Relaxed structures: R-3m RbLaSe2(0001) on I-42d CuPN2(100)

2 cells of RbLaSe2(0001) on 1 of CuPN2(100), with [11-20] along [010]; the film is strained by +0.2% and −0.4% in the plane and +0.1% along its normal. The learned potential PET-MAD placed the film on the substrate, for up to three pairs of terminations. DFT then relaxed up to 6 Å on each side of the interface, with the rest of the substrate held and the rest of the film rigid, and the same atoms of each slab alone.

The interface (16 Cu, 6 La, 32 N, 16 P, 6 Rb and 12 Se atoms), relaxed in r2SCAN+rVV10:
88
Lattice="4.45 0 0 0 7.6672 0 0 0 56" pbc="T T F"
P 0.564 3.765 6.988
Cu 3.818 0.855 7.621
N 3.849 2.812 7.612
N 1.563 0.782 8.009
N 0.882 5.031 8.026
Cu 2.503 3.93 8.344
N 3.415 6.768 8.519
Cu 0.781 2.259 8.973
P 0.062 5.788 9.208
P 2.212 7.639 9.233
N 1.161 6.663 10.088
N 3.718 4.751 10.247
N 2.987 0.949 10.358
N 1.139 2.889 10.735
Cu 0.006 0.046 11.4
P 2.256 1.918 11.414
P 4.449 3.833 11.392
Cu 2.282 5.669 11.418
N 3.347 2.889 12.191
N 1.489 0.958 12.528
N 0.736 4.792 12.528
N 3.337 6.709 12.905
P 2.225 0 13.641
Cu 0 1.917 13.641
Cu 2.225 3.834 13.641
P 0 5.75 13.641
N 1.113 6.709 14.377
N 2.961 0.958 14.753
N 3.714 4.792 14.753
N 1.113 2.875 15.13
Cu 0 0 15.866
P 2.225 1.917 15.866
P 0 3.834 15.866
Cu 2.225 5.75 15.866
N 3.337 2.875 16.602
N 1.489 0.958 16.978
N 0.736 4.792 16.978
N 3.337 6.709 17.355
P 2.225 0 18.091
Cu 0 1.917 18.091
Cu 2.225 3.834 18.091
P 0 5.75 18.091
N 1.113 6.709 18.827
N 2.961 0.958 19.203
N 3.714 4.792 19.203
N 1.128 2.866 19.559
Cu 0.066 0.066 20.317
P 2.231 1.915 20.347
P 0.029 3.838 20.321
Cu 2.221 5.708 20.353
N 3.372 2.858 21.012
N 0.746 4.811 21.395
N 1.5 0.998 21.504
N 3.387 6.765 21.677
P 4.426 5.779 22.523
P 2.291 7.637 22.553
Cu 2.971 3.495 22.763
N 1.185 6.654 23.249
Cu 0.25 1.856 23.42
N 3.098 0.731 23.748
N 3.763 4.986 23.755
Cu 1.61 4.901 24.119
N 1.617 2.959 24.159
P 2.79 2.033 24.79
Rb 4.174 6.818 26.039
Se 1.928 0.428 28.16
Se 4.148 4.276 28.177
La 4.154 1.73 29.715
La 1.925 5.526 29.749
Se 1.926 2.973 31.37
Se 4.15 6.833 31.367
Rb 1.922 0.425 33.677
Rb 4.147 4.258 33.677
Se 4.147 1.703 36.008
Se 1.922 5.536 36.008
La 1.922 2.981 37.625
La 4.147 6.814 37.625
Se 1.922 0.425 39.241
Se 4.147 4.258 39.241
Rb 4.147 1.703 41.572
Rb 1.922 5.536 41.572
Se 1.922 2.981 43.903
Se 4.147 6.814 43.903
La 1.923 0.445 45.496
La 4.147 4.229 45.533
Se 4.152 1.691 47.098
Se 1.924 5.535 47.139
Rb 4.152 6.831 49.138

The strained slab of R-3m RbLaSe2(0001) alone (6 La, 6 Rb and 12 Se atoms), relaxed in r2SCAN+rVV10:
24
Lattice="4.45 0 0 0 7.6672 0 0 0 38.4" pbc="T T F"
Rb 4.129 6.795 7.701
Se 1.904 0.422 9.665
Se 4.129 4.288 9.724
La 4.129 1.738 11.276
La 1.904 5.526 11.342
Se 1.904 2.961 12.918
Se 4.129 6.85 12.925
Rb 1.904 0.427 15.243
Rb 4.129 4.26 15.243
Se 4.129 1.705 17.574
Se 1.904 5.538 17.574
La 1.904 2.982 19.191
La 4.129 6.816 19.191
Se 1.904 0.427 20.807
Se 4.129 4.26 20.807
Rb 4.129 1.705 23.138
Rb 1.904 5.538 23.138
Se 1.904 2.982 25.469
Se 4.129 6.816 25.469
La 1.905 0.447 27.062
La 4.129 4.231 27.099
Se 4.134 1.693 28.664
Se 1.906 5.537 28.705
Rb 4.133 6.833 30.704
